Relaxed structures from a DFT study of an interstitial O2 molecule in amorphous In-Zn oxide (In:Zn = 1:5)

They can include metastable forms and reference structures, such as a clean host or a free molecule. Learned potentials proposed many of the starting structures, and made any amorphous part.

A periodic cell (In12O80Zn60, net moment 2 μB), relaxed in r2SCAN:
152
Lattice="12.2446 0 0 0 12.2446 0 0 0 12.2446" pbc="T T T"
O 9.323 11.232 0.086
Zn 3.664 6.026 0.191
O 5.724 11.329 0.291
Zn 7.415 10.523 0.383
Zn 7.75 3.217 0.652
In 9.454 6.219 0.667
O 3.785 7.88 0.803
In 5.791 1.135 0.902
Zn 11.905 1.738 0.927
O 5.756 3.288 1.069
O 0.587 6.994 1.059
O 0.726 0.132 1.245
O 9.946 8.146 1.289
Zn 3.9 11.076 1.261
O 1.05 3.13 1.366
Zn 11.764 8.743 1.476
O 3.821 0.816 1.593
Zn 0.357 5.054 1.615
In 5.669 6.891 1.688
O 1.389 9.772 1.654
Zn 2.12 7.962 1.782
Zn 2.115 1.589 1.917
O 7.742 6.46 1.949
O 10.414 1.237 2.059
O 10.62 5.094 2.052
O 4.047 5.433 2.157
In 9.64 11.479 2.179
O 7.894 10.206 2.274
Zn 8.404 8.333 2.422
O 8.283 3.197 2.513
Zn 10.22 3.211 2.461
Zn 4.974 3.769 2.812
O 11.117 10.122 2.882
O 6.253 0.692 3.005
O 4.451 10.645 3.073
Zn 8.02 5.017 3.241
Zn 6.431 10.956 3.227
In 0.776 11.159 3.169
O 5.637 7.826 3.528
O 2.2 0.462 3.643
O 0.831 5.178 3.617
Zn 2.703 5.718 3.617
O 2.546 7.69 3.638
Zn 7.759 1.708 3.703
In 4.272 0.52 3.912
Zn 11.057 5.826 3.884
Zn 4.027 8.94 3.897
O 8.961 0.14 4.017
O 6.248 4.72 4.038
Zn 10.648 1.12 4.129
O 4.149 2.633 4.17
O 11.091 2.979 4.209
O 8.787 8.088 4.302
Zn 10.46 9.049 4.417
O 11.998 0.009 4.724
O 9.283 5.182 4.746
Zn 5.375 6.285 4.798
O 11.565 7.449 4.862
Zn 1.16 8.128 4.878
Zn 6.988 8.56 4.877
Zn 0.466 3.837 4.958
O 1.256 10.06 5.037
O 6.88 10.45 5.045
Zn 1.451 0.875 5.32
O 3.676 5.471 5.413
O 8 2.523 5.475
Zn 9.834 3.471 5.644
Zn 8.62 11.246 5.553
Zn 6.933 4.101 5.685
Zn 8.723 6.724 5.76
O 4.082 8.808 5.873
O 1.608 2.685 5.995
O 6.765 6.985 6.01
O 10.148 10.145 5.995
O 4.2 11.765 5.999
In 3.623 3.374 6.058
Zn 2.775 10.33 6.207
Zn 12.004 10.879 6.222
Zn 5.477 10.254 6.347
O 11.549 4.725 6.408
Zn 3.391 7.045 6.615
Zn 7.147 1.408 6.832
O 1.476 7.504 6.78
O 5.312 2.035 6.913
In 11.719 6.697 6.922
O 1.004 -0.001 7.075
O 10.435 2.244 7.105
Zn 0.01 1.599 7.262
O 8.156 12.063 7.258
O 9.682 7.262 7.359
O 6.854 4.653 7.482
Zn 9.997 9.174 7.686
Zn 4.646 0.368 7.791
O 6.283 9.392 7.849
Zn 6.443 6.681 7.886
O 11.89 9.891 8.032
Zn 11.294 3.851 8.125
O 1.408 5.07 8.076
Zn 9.339 1.084 8.217
O 3.605 3.744 8.182
O 2.794 9.921 8.191
O 4.438 6.842 8.305
Zn 5.596 3.309 8.368
Zn 4.52 8.879 8.528
Zn 8.256 3.993 8.612
In 1.188 8.592 8.639
Zn 7.519 10.686 8.6
Zn 1.848 11.606 8.722
O 7.665 2.175 8.755
O 0.391 2.66 8.841
O 3.202 0.705 8.988
Zn 2.357 2.511 9.046
O 11.887 7.147 8.996
O 1.755 5.594 9.118
O 9.909 4.625 9.222
Zn 9.529 6.65 9.258
O 6.036 11.94 9.254
Zn 4.052 5.297 9.443
O 9.265 9.916 9.367
Zn 11.073 10.995 9.425
O 7.492 6.714 9.533
O 10.304 0.478 9.711
O 5.705 4.21 10.063
Zn 6.646 1.342 10.207
O 0.556 11.707 10.197
Zn 12.155 1.4 10.303
O 4.959 9.101 10.414
O 1.854 8.058 10.548
Zn 5.189 10.993 10.686
Zn 6.451 7.918 10.761
Zn 7.055 5.315 10.891
Zn 3.224 0.694 11.025
O 1.809 2.004 10.971
Zn 10.495 4.044 11.045
O 10.119 7.058 11.071
O 4.933 1.594 11.194
O 3.192 4.68 11.234
In 0.069 7.051 11.154
Zn 3.347 8.845 11.41
In 9.659 9.171 11.431
Zn 9.454 0.79 11.484
O 10.865 2.227 11.614
Zn 4.731 3.487 11.628
O 12.175 4.939 11.564
Zn 1.464 3.737 11.696
O 11.756 9.332 11.686
O 3.101 10.968 11.694
O 8.632 4.579 11.83
O 7.662 1.481 11.937
O 5.724 6.363 11.917
O 7.675 8.789 11.906
In 0.963 10.845 12.059

A periodic cell (In12O80Zn60, net moment 2 μB), relaxed in HSE06:
152
Lattice="12.2446 0 0 0 12.2446 0 0 0 12.2446" pbc="T T T"
O 9.335 11.239 0.098
Zn 3.671 6.015 0.204
O 5.732 11.339 0.29
Zn 7.428 10.537 0.389
Zn 7.749 3.213 0.651
In 9.456 6.228 0.67
O 3.773 7.872 0.802
In 5.785 1.135 0.898
Zn 11.91 1.734 0.919
O 5.756 3.275 1.07
O 0.575 7.007 1.05
O 0.727 0.128 1.25
O 9.938 8.151 1.272
Zn 3.913 11.089 1.26
O 1.048 3.129 1.37
Zn 11.754 8.756 1.458
O 3.826 0.825 1.597
Zn 0.338 5.063 1.615
In 5.663 6.879 1.695
O 1.372 9.78 1.653
Zn 2.108 7.972 1.778
Zn 2.108 1.576 1.922
O 7.738 6.471 1.938
O 10.417 1.238 2.054
O 10.605 5.106 2.058
O 4.056 5.433 2.167
In 9.646 11.481 2.178
O 7.901 10.216 2.273
Zn 8.411 8.342 2.414
O 8.284 3.2 2.511
Zn 10.215 3.216 2.472
Zn 4.981 3.765 2.82
O 11.111 10.128 2.879
O 6.246 0.695 3.001
O 4.458 10.647 3.075
Zn 8.024 5.025 3.231
Zn 6.438 10.963 3.231
In 0.775 11.151 3.17
O 5.637 7.82 3.518
O 2.212 0.439 3.638
O 0.828 5.176 3.614
Zn 2.701 5.724 3.627
O 2.536 7.692 3.633
Zn 7.763 1.704 3.695
In 4.273 0.516 3.901
Zn 11.055 5.821 3.899
Zn 4.029 8.933 3.89
O 8.969 0.139 4.006
O 6.256 4.723 4.036
Zn 10.664 1.112 4.109
O 4.154 2.62 4.182
O 11.089 2.977 4.21
O 8.794 8.088 4.291
Zn 10.463 9.051 4.424
O 12.011 0.007 4.707
O 9.269 5.179 4.758
Zn 5.383 6.282 4.796
O 11.564 7.448 4.874
Zn 1.162 8.13 4.889
Zn 6.993 8.546 4.862
Zn 0.461 3.838 4.961
O 1.257 10.061 5.035
O 6.888 10.435 5.041
Zn 1.469 0.851 5.316
O 3.682 5.461 5.417
O 7.997 2.515 5.471
Zn 8.624 11.249 5.549
Zn 9.834 3.459 5.637
Zn 6.968 4.112 5.675
Zn 8.733 6.738 5.762
O 4.081 8.798 5.866
O 1.617 2.675 5.976
O 6.773 6.981 6.008
O 10.156 10.152 5.998
O 4.198 11.761 5.996
In 3.625 3.365 6.056
Zn 2.781 10.316 6.211
Zn 12.009 10.885 6.221
Zn 5.476 10.248 6.328
O 11.558 4.738 6.414
Zn 3.386 7.037 6.622
Zn 7.142 1.418 6.837
O 1.47 7.503 6.79
O 5.3 2.026 6.915
In 11.715 6.702 6.923
O 0.992 0.009 7.071
O 10.437 2.245 7.103
Zn 0.036 1.637 7.245
O 8.152 12.067 7.25
O 9.694 7.272 7.363
O 6.859 4.649 7.475
Zn 10.016 9.183 7.694
Zn 4.631 0.366 7.795
O 6.267 9.404 7.848
Zn 6.44 6.673 7.884
O 11.902 9.898 8.045
Zn 11.266 3.848 8.121
O 1.424 5.1 8.061
Zn 9.339 1.081 8.211
O 3.608 3.742 8.174
O 2.778 9.91 8.192
O 4.438 6.838 8.308
Zn 5.597 3.316 8.352
Zn 4.516 8.877 8.53
Zn 8.239 3.981 8.629
In 1.178 8.588 8.64
Zn 7.512 10.692 8.59
Zn 1.83 11.601 8.715
O 7.655 2.166 8.754
O 0.392 2.678 8.833
O 3.188 0.695 8.99
O 11.896 7.138 8.991
Zn 2.36 2.505 9.051
O 1.725 5.519 9.134
O 9.894 4.619 9.231
Zn 9.524 6.643 9.263
O 6.031 11.933 9.262
O 9.272 9.918 9.371
Zn 11.078 10.994 9.449
Zn 4.087 5.284 9.45
O 7.486 6.713 9.538
O 10.3 0.479 9.707
O 5.732 4.197 10.066
Zn 6.645 1.326 10.215
O 0.559 11.715 10.211
Zn 12.15 1.411 10.285
O 4.944 9.095 10.416
O 1.834 8.054 10.541
Zn 5.186 10.981 10.693
Zn 6.447 7.926 10.768
Zn 7.053 5.331 10.909
Zn 3.209 0.696 11.023
O 1.804 2.013 10.969
Zn 10.499 4.052 11.055
O 10.126 7.065 11.075
O 4.927 1.581 11.198
O 3.207 4.677 11.239
In 0.061 7.054 11.153
Zn 3.332 8.839 11.409
In 9.658 9.174 11.428
Zn 9.459 0.793 11.486
O 10.87 2.228 11.611
Zn 4.739 3.474 11.62
O 12.177 4.951 11.577
Zn 1.47 3.739 11.708
O 11.746 9.359 11.678
O 3.09 10.964 11.704
O 8.633 4.593 11.848
O 7.658 1.477 11.941
O 5.724 6.374 11.933
O 7.68 8.82 11.878
In 0.958 10.855 12.065

A periodic cell (In12O78Zn60), relaxed in r2SCAN:
150
Lattice="12.2446 0 0 0 12.2446 0 0 0 12.2446" pbc="T T T"
O 9.431 11.116 0.049
Zn 3.663 5.925 0.162
O 5.789 11.246 0.278
Zn 7.518 10.481 0.355
Zn 7.776 3.125 0.649
In 9.515 6.12 0.606
O 3.796 7.805 0.721
In 5.801 1.077 0.856
Zn 11.879 1.671 0.854
O 0.7 6.74 0.922
O 5.746 3.232 1.014
O 0.713 0.064 1.219
O 10.043 8.025 1.229
Zn 3.953 11.002 1.2
O 1.052 3.067 1.289
Zn 11.804 8.682 1.41
O 3.829 0.734 1.587
In 5.717 6.785 1.627
O 1.322 9.649 1.619
Zn 0.451 4.916 1.718
Zn 2.132 7.857 1.693
O 10.267 1.228 1.783
Zn 2.107 1.498 1.869
O 7.803 6.41 1.912
O 10.683 4.967 1.99
O 4.061 5.362 2.107
In 9.706 11.527 2.206
Zn 8.473 8.304 2.33
O 7.981 10.194 2.258
Zn 10.22 3.039 2.522
O 8.275 3.179 2.518
Zn 5.02 3.7 2.777
O 11.109 10.059 2.834
O 6.27 0.664 2.977
O 4.48 10.595 3.022
In 0.755 11.109 3.135
Zn 6.465 10.933 3.152
Zn 8.077 4.984 3.254
O 5.644 7.752 3.451
O 2.187 0.411 3.636
Zn 2.751 5.669 3.59
O 2.559 7.64 3.558
Zn 7.758 1.699 3.726
O 0.877 5.124 3.663
Zn 11.044 5.782 3.772
Zn 4.048 8.887 3.811
In 4.268 0.479 3.86
O 8.987 0.153 4.041
O 6.284 4.682 4.008
O 4.181 2.592 4.152
O 11.094 2.922 4.228
O 8.803 8.035 4.241
Zn 10.454 9.028 4.376
O 11.954 12.174 4.631
O 11.576 7.403 4.746
Zn 10.51 1.117 4.785
O 9.358 5.178 4.768
Zn 5.418 6.241 4.751
Zn 1.172 8.111 4.784
Zn 6.993 8.507 4.762
Zn 0.444 3.789 4.988
O 1.264 10.029 5.028
O 6.878 10.383 4.967
Zn 1.373 0.785 5.311
O 3.72 5.424 5.366
O 7.983 2.527 5.503
Zn 8.593 11.178 5.511
Zn 6.868 4.048 5.702
Zn 9.946 3.55 5.792
Zn 8.719 6.716 5.75
O 4.104 8.79 5.787
O 1.628 2.608 5.972
In 3.606 3.344 6.031
O 6.771 6.98 5.987
O 10.16 10.098 5.986
O 4.23 11.755 5.989
Zn 2.816 10.3 6.152
Zn 11.994 10.85 6.211
Zn 5.509 10.233 6.299
Zn 3.426 7.033 6.497
O 11.636 4.551 6.594
O 1.496 7.392 6.637
O 10.456 1.813 6.694
In 11.726 6.592 6.742
Zn 7.123 1.444 6.896
O 5.245 2.163 7.013
O 0.838 0.022 7.098
Zn 0.042 1.858 7.241
O 8.085 11.999 7.177
O 9.748 7.191 7.355
O 6.782 4.664 7.492
Zn 9.972 9.11 7.659
Zn 4.679 0.384 7.783
O 6.284 9.371 7.82
Zn 6.377 6.681 7.859
Zn 9.433 0.938 8.094
O 11.92 9.626 8.051
O 2.77 9.853 8.146
O 3.409 3.958 8.205
O 4.346 6.883 8.26
Zn 5.362 3.581 8.404
Zn 8.223 3.881 8.55
In 1.28 8.367 8.528
Zn 4.529 8.912 8.51
Zn 7.511 10.694 8.564
Zn 1.831 11.567 8.617
O 7.867 2.037 8.671
Zn 11.876 4.531 8.741
O 12.241 6.555 8.835
O 3.164 0.699 8.905
O 0.418 2.769 8.851
Zn 2.369 2.511 9.058
O 9.871 4.568 9.134
Zn 9.394 6.515 9.216
O 6.047 11.985 9.213
O 9.262 9.851 9.329
Zn 11.145 10.891 9.349
Zn 3.408 5.623 9.386
O 7.414 6.662 9.517
O 10.358 0.361 9.631
Zn 6.652 1.524 10.149
Zn 12.159 1.335 10.186
O 6.106 3.68 10.152
O 0.596 11.629 10.153
O 2.098 7.605 10.332
O 5.011 9.098 10.393
Zn 5.305 10.995 10.656
Zn 7.042 5.207 10.843
Zn 6.466 7.879 10.788
Zn 3.202 0.573 10.942
Zn 10.363 3.881 10.942
O 10.185 6.993 10.946
O 1.805 1.902 10.951
O 3.178 4.646 11.103
O 12.176 4.763 11.059
In 0.142 6.882 11.059
O 4.878 1.474 11.193
Zn 3.362 8.754 11.314
In 9.728 9.092 11.365
Zn 9.484 0.697 11.455
O 10.896 2.137 11.494
Zn 4.719 3.411 11.533
Zn 1.407 3.645 11.614
O 11.898 9.145 11.553
O 3.088 10.833 11.677
O 8.646 4.514 11.82
O 7.679 1.411 11.902
O 5.719 6.255 11.854
O 7.742 8.697 11.929
In 0.961 10.791 12.026

A periodic cell (In12O80Zn60, charge -1, net moment 1 μB), relaxed in r2SCAN:
152
Lattice="12.2446 0 0 0 12.2446 0 0 0 12.2446" pbc="T T T"
O 9.283 11.201 0.021
Zn 7.491 10.301 0.39
In 9.537 6.263 0.494
O 5.828 11.123 0.49
O 7.883 1.377 0.632
Zn 7.681 3.303 0.774
O 3.931 7.829 0.764
O 5.647 3.186 0.912
In 5.882 0.99 0.959
Zn 11.923 1.707 0.978
O 0.605 7.008 0.989
O 10.085 8.197 1.119
O 0.834 0.148 1.297
O 1.113 3.045 1.327
Zn 4 11.007 1.351
Zn 0.325 5.005 1.569
Zn 2.213 7.959 1.571
Zn 11.838 8.72 1.57
O 3.902 0.782 1.703
O 1.314 9.733 1.66
In 5.732 6.496 1.847
O 3.846 5.292 1.948
O 7.886 6.496 1.878
Zn 2.194 1.567 1.958
O 10.599 5.122 1.976
In 9.642 11.539 2.107
O 10.505 1.275 2.177
O 7.992 10.143 2.292
Zn 8.563 8.299 2.359
O 8.312 3.311 2.603
Zn 10.233 3.267 2.588
Zn 4.824 3.692 2.603
O 11.129 10.184 2.876
O 6.28 0.608 3.114
O 4.488 10.616 3.16
Zn 6.492 10.894 3.221
In 0.791 11.255 3.194
Zn 8.123 5.12 3.328
Zn 2.604 5.808 3.412
Zn 7.88 1.625 3.515
O 0.758 5.171 3.538
O 5.635 7.678 3.539
O 2.49 7.77 3.465
O 6.177 4.898 3.58
Zn 11.086 5.936 3.745
O 2.232 0.57 3.771
Zn 4.082 8.828 3.776
O 9.003 0.055 4.023
In 4.315 0.517 3.964
Zn 10.6 1.146 4.247
O 4.507 2.677 4.305
O 8.89 8.072 4.278
O 11.002 3 4.375
Zn 10.487 9.135 4.415
O 12.002 0.052 4.748
O 9.467 5.3 4.705
Zn 1.154 8.253 4.713
Zn 7.03 8.422 4.67
O 11.593 7.516 4.764
Zn 6.308 3.369 5.008
Zn 0.374 3.91 4.992
O 1.308 10.162 5.019
O 6.974 10.302 5.026
Zn 5.518 6.03 5.065
O 3.516 5.736 5.159
O 7.946 2.511 5.289
Zn 1.331 1.058 5.421
Zn 8.671 11.14 5.548
O 1.724 2.865 5.842
Zn 9.77 3.634 5.838
Zn 8.878 6.735 5.821
O 4.086 8.893 5.757
In 3.513 3.802 5.995
O 6.922 6.988 6.039
O 4.362 11.808 6
O 10.272 10.134 6.077
Zn 2.866 10.431 6.114
Zn 5.533 10.152 6.24
Zn 12.083 10.894 6.251
O 5.491 4.403 6.41
Zn 3.362 7.192 6.414
O 11.675 4.693 6.587
O 1.431 7.617 6.567
In 11.837 6.714 6.816
Zn 7.8 1.452 6.857
O 0.856 0.13 7.12
O 8.442 4.747 7.133
O 9.964 2.136 7.202
O 8.133 11.839 7.278
O 9.89 7.246 7.517
Zn 11.693 1.397 7.612
Zn 4.882 0.362 7.735
O 6.137 1.845 7.814
O 6.239 9.105 7.779
Zn 10.123 9.202 7.789
Zn 6.861 7.247 7.89
O 7.795 4.073 8.079
O 12.089 9.543 8.102
O 2.861 10.095 8.116
Zn 5.553 3.731 8.207
O 3.393 4.087 8.155
O 3.54 7.264 8.368
Zn 12.012 4.367 8.508
Zn 2.009 11.797 8.546
In 1.587 8.407 8.553
Zn 4.483 9.018 8.626
Zn 7.338 10.45 8.607
O 3.352 0.896 8.787
Zn 9.27 12.124 8.803
O 0.496 2.631 8.925
Zn 2.458 2.609 8.942
Zn 9.237 2.865 8.873
O 0.614 6.234 8.902
O 11.084 0.174 9.11
Zn 2.761 5.638 9.126
O 5.934 11.615 9.194
Zn 9.485 6.29 9.298
O 9.167 10.02 9.291
O 10.24 4.447 9.386
O 7.48 6.602 9.543
Zn 11.832 10.74 9.579
Zn 6.472 1.37 9.761
O 8.446 1.366 9.845
O 5.937 3.62 10.085
Zn 12.158 1.346 10.299
O 1.261 12.159 10.41
O 5.078 9.034 10.46
O 1.694 8.411 10.644
Zn 6.994 5.042 10.748
Zn 3.218 0.633 10.824
O 10.427 7.096 10.864
Zn 5.246 11.021 10.874
O 2.818 2.594 10.989
O 2.429 5.5 11.044
Zn 6.427 7.738 10.95
In 0.428 6.706 11.083
O 5.135 1.064 11.179
Zn 10.471 3.853 11.235
In 9.778 9.202 11.3
O 11.708 9.954 11.319
Zn 4.667 3.058 11.425
Zn 3.421 8.8 11.408
Zn 9.196 0.835 11.613
O 10.87 1.965 11.582
Zn 1.561 3.775 11.73
O 8.641 4.551 11.824
O 12.107 4.743 11.766
O 7.851 8.621 11.816
O 3.258 10.855 11.806
O 5.784 6.119 11.958
In 1.151 10.866 12.114
Zn 3.795 5.975 12.233

A periodic cell (In12O80Zn60, charge -1, net moment 1 μB), relaxed in HSE06:
152
Lattice="12.2446 0 0 0 12.2446 0 0 0 12.2446" pbc="T T T"
Zn 3.792 6.014 0.009
O 9.305 11.216 0.04
Zn 7.511 10.338 0.4
In 9.545 6.262 0.501
O 5.833 11.137 0.484
O 7.86 1.39 0.609
Zn 7.671 3.308 0.775
O 3.895 7.858 0.759
O 5.636 3.184 0.911
In 5.878 0.997 0.953
Zn 11.922 1.706 0.981
O 0.593 7.02 0.974
O 10.07 8.195 1.105
O 0.828 0.148 1.309
O 1.115 3.043 1.33
Zn 4.015 11.022 1.347
Zn 11.828 8.741 1.523
Zn 0.317 5.015 1.568
Zn 2.189 7.971 1.583
O 3.909 0.792 1.702
O 1.31 9.752 1.657
In 5.747 6.474 1.865
O 7.891 6.493 1.872
Zn 2.189 1.553 1.967
O 10.597 5.121 1.973
O 3.86 5.307 1.961
In 9.657 11.526 2.117
O 10.491 1.273 2.163
O 8 10.15 2.294
Zn 8.562 8.301 2.351
O 8.306 3.306 2.6
Zn 10.221 3.27 2.6
Zn 4.827 3.693 2.604
O 11.134 10.178 2.872
O 6.275 0.608 3.106
O 4.495 10.617 3.157
Zn 6.498 10.898 3.224
In 0.796 11.243 3.196
Zn 8.131 5.115 3.322
Zn 2.611 5.817 3.427
Zn 7.885 1.613 3.511
O 0.762 5.174 3.535
O 5.649 7.678 3.523
O 2.484 7.774 3.47
O 6.184 4.896 3.583
O 2.25 0.54 3.766
Zn 11.089 5.93 3.752
Zn 4.093 8.82 3.764
O 9.013 0.047 4.017
In 4.322 0.513 3.954
Zn 10.617 1.136 4.223
O 4.502 2.669 4.301
O 8.895 8.07 4.267
O 11.005 2.992 4.372
Zn 10.495 9.125 4.418
O 12.02 0.053 4.727
O 9.47 5.294 4.705
Zn 1.151 8.252 4.723
Zn 7.036 8.408 4.673
O 11.594 7.507 4.779
Zn 6.293 3.355 5.011
Zn 0.375 3.906 4.986
O 1.306 10.16 5.016
O 6.98 10.288 5.022
Zn 5.533 6.013 5.075
O 3.527 5.738 5.172
O 7.929 2.494 5.284
Zn 1.353 1.049 5.409
Zn 8.673 11.135 5.546
O 4.088 8.891 5.745
O 1.746 2.864 5.801
Zn 9.771 3.618 5.832
Zn 8.893 6.74 5.811
In 3.511 3.808 5.994
O 6.936 6.98 6.044
O 4.367 11.812 5.996
O 10.282 10.133 6.074
Zn 2.873 10.425 6.106
Zn 5.531 10.155 6.224
Zn 12.087 10.903 6.239
O 5.48 4.385 6.415
Zn 3.348 7.204 6.415
O 11.688 4.694 6.586
O 1.416 7.616 6.581
In 11.84 6.701 6.818
Zn 7.788 1.45 6.861
O 0.857 0.135 7.105
O 8.417 4.731 7.133
O 9.959 2.129 7.202
O 8.133 11.836 7.274
O 9.909 7.244 7.515
Zn 11.693 1.396 7.618
Zn 4.875 0.357 7.747
O 6.131 1.839 7.828
O 6.227 9.108 7.772
Zn 10.15 9.202 7.791
Zn 6.862 7.26 7.893
O 3.373 4.079 8.148
O 7.803 4.073 8.072
O 12.098 9.55 8.132
O 2.851 10.088 8.106
Zn 5.527 3.713 8.219
O 3.527 7.264 8.366
Zn 12.004 4.367 8.511
Zn 1.997 11.79 8.539
In 1.583 8.408 8.551
Zn 4.473 9.012 8.622
Zn 7.34 10.444 8.592
O 3.34 0.882 8.794
Zn 9.273 12.119 8.799
O 0.49 2.629 8.92
Zn 9.244 2.856 8.873
O 0.613 6.224 8.907
Zn 2.453 2.601 8.951
O 11.086 0.161 9.101
Zn 2.754 5.638 9.129
O 5.941 11.607 9.198
Zn 9.487 6.296 9.31
O 9.175 10.02 9.289
O 10.234 4.443 9.39
O 7.478 6.615 9.548
Zn 11.832 10.736 9.616
Zn 6.484 1.346 9.762
O 8.456 1.356 9.846
O 5.924 3.654 10.092
Zn 12.149 1.338 10.284
O 1.236 12.133 10.404
O 5.056 9.035 10.457
O 1.68 8.392 10.626
Zn 3.216 0.627 10.823
Zn 6.984 5.067 10.762
O 10.428 7.098 10.875
Zn 5.25 11.01 10.875
O 2.81 2.581 10.99
Zn 6.422 7.759 10.966
O 2.446 5.494 11.055
In 0.433 6.699 11.08
O 5.14 1.061 11.175
Zn 10.479 3.864 11.24
In 9.774 9.203 11.301
Zn 4.67 3.042 11.413
Zn 3.396 8.822 11.404
O 11.703 9.951 11.364
Zn 9.203 0.848 11.629
O 10.883 1.973 11.58
Zn 1.581 3.784 11.751
O 8.643 4.566 11.833
O 12.116 4.752 11.766
O 7.846 8.674 11.79
O 3.243 10.877 11.805
O 5.786 6.149 11.986
In 1.145 10.888 12.128

A periodic cell (In12O78Zn60), relaxed in r2SCAN:
150
Lattice="12.2446 0 0 0 12.2446 0 0 0 12.2446" pbc="T T T"
O 9.222 11.208 -0.001
Zn 7.431 10.291 0.367
In 9.505 6.288 0.502
O 5.784 11.145 0.466
O 7.835 1.403 0.61
Zn 7.64 3.32 0.785
O 3.888 7.85 0.759
In 5.841 1.008 0.946
Zn 11.883 1.718 0.934
O 5.608 3.211 0.895
O 0.563 7.013 0.98
O 10.044 8.226 1.104
O 0.8 0.169 1.271
O 1.06 3.069 1.297
Zn 3.96 11.028 1.333
Zn 0.29 5.021 1.564
Zn 2.169 7.972 1.568
Zn 11.8 8.734 1.563
O 1.27 9.747 1.639
O 3.865 0.808 1.694
Zn 2.15 1.59 1.935
O 3.815 5.31 1.95
In 5.693 6.513 1.851
O 7.849 6.505 1.887
O 10.563 5.142 1.988
O 10.457 1.277 2.123
In 9.588 11.539 2.085
Zn 8.516 8.317 2.342
O 7.938 10.154 2.271
Zn 10.204 3.268 2.537
O 8.285 3.322 2.608
Zn 4.794 3.708 2.597
O 11.089 10.204 2.861
O 6.243 0.628 3.111
O 4.447 10.632 3.143
Zn 6.449 10.91 3.214
In 0.76 11.27 3.174
Zn 8.089 5.13 3.337
Zn 2.576 5.824 3.416
Zn 7.839 1.647 3.526
O 0.731 5.185 3.54
O 2.448 7.783 3.462
O 6.146 4.901 3.587
O 5.599 7.678 3.56
O 2.191 0.597 3.753
Zn 11.048 5.923 3.761
Zn 4.044 8.843 3.763
In 4.273 0.539 3.947
O 8.964 0.077 4.006
Zn 10.586 1.142 4.173
O 4.483 2.701 4.315
O 11.01 2.996 4.314
O 8.864 8.079 4.254
Zn 10.462 9.15 4.394
O 11.971 0.064 4.733
Zn 1.105 8.261 4.706
Zn 7.004 8.414 4.684
O 9.405 5.272 4.767
O 11.541 7.51 4.772
Zn 6.274 3.391 5.015
Zn 0.364 3.915 4.983
O 1.266 10.172 5.002
O 6.945 10.297 5.011
Zn 5.5 6.047 5.064
O 3.506 5.747 5.162
O 7.932 2.565 5.306
Zn 1.296 1.08 5.405
Zn 8.637 11.15 5.527
O 4.045 8.912 5.744
Zn 9.777 3.597 5.756
Zn 8.909 6.798 5.796
O 1.701 2.881 5.86
In 3.498 3.819 5.99
O 6.955 6.937 6.048
O 4.327 11.836 5.985
O 10.231 10.139 6.059
Zn 2.826 10.45 6.091
Zn 5.486 10.182 6.208
Zn 12.044 10.908 6.233
Zn 3.324 7.212 6.406
O 5.504 4.423 6.459
O 11.601 4.686 6.571
O 1.392 7.627 6.561
Zn 7.777 1.46 6.843
In 11.812 6.707 6.818
O 0.802 0.159 7.106
O 9.896 2.219 7.19
O 8.098 11.854 7.259
O 9.853 7.238 7.515
Zn 11.641 1.424 7.589
Zn 4.855 0.405 7.711
O 6.18 9.114 7.745
O 6.135 1.892 7.814
Zn 10.089 9.207 7.771
Zn 6.789 7.275 7.883
O 12.045 9.569 8.083
O 2.816 10.124 8.095
Zn 5.42 3.725 8.237
O 3.348 4.106 8.152
O 3.489 7.285 8.361
Zn 11.917 4.392 8.505
In 1.544 8.441 8.537
Zn 1.984 11.834 8.511
Zn 4.429 9.045 8.61
Zn 7.271 10.457 8.575
O 3.316 0.945 8.752
Zn 9.216 12.065 8.817
Zn 2.374 2.635 8.915
O 0.413 2.664 8.913
Zn 9.275 2.779 8.931
O 0.546 6.225 8.888
O 11.021 0.213 9.077
Zn 2.707 5.665 9.121
O 5.882 11.635 9.17
O 10.061 4.454 9.312
Zn 9.411 6.35 9.308
O 9.104 10.015 9.265
O 7.414 6.563 9.505
Zn 11.81 10.785 9.547
Zn 6.429 1.374 9.754
O 8.399 1.352 9.826
O 5.955 3.633 10.056
Zn 12.114 1.357 10.286
O 5.034 9.049 10.441
O 1.221 12.184 10.379
O 1.647 8.428 10.627
Zn 3.175 0.669 10.794
Zn 6.957 5.061 10.793
O 10.382 7.109 10.854
Zn 6.369 7.747 10.94
Zn 5.19 11.039 10.853
O 2.784 2.634 10.955
O 2.38 5.526 11.039
In 0.387 6.727 11.073
O 5.09 1.092 11.162
Zn 10.404 3.895 11.209
In 9.74 9.223 11.287
O 11.66 9.999 11.283
Zn 4.641 3.083 11.4
Zn 3.377 8.815 11.398
O 10.809 1.999 11.541
Zn 9.157 0.844 11.618
Zn 1.512 3.799 11.705
O 12.043 4.76 11.72
O 8.607 4.576 11.839
O 7.813 8.616 11.789
O 3.216 10.875 11.786
O 5.737 6.137 11.959
In 1.111 10.882 12.091
Zn 3.741 5.993 12.241
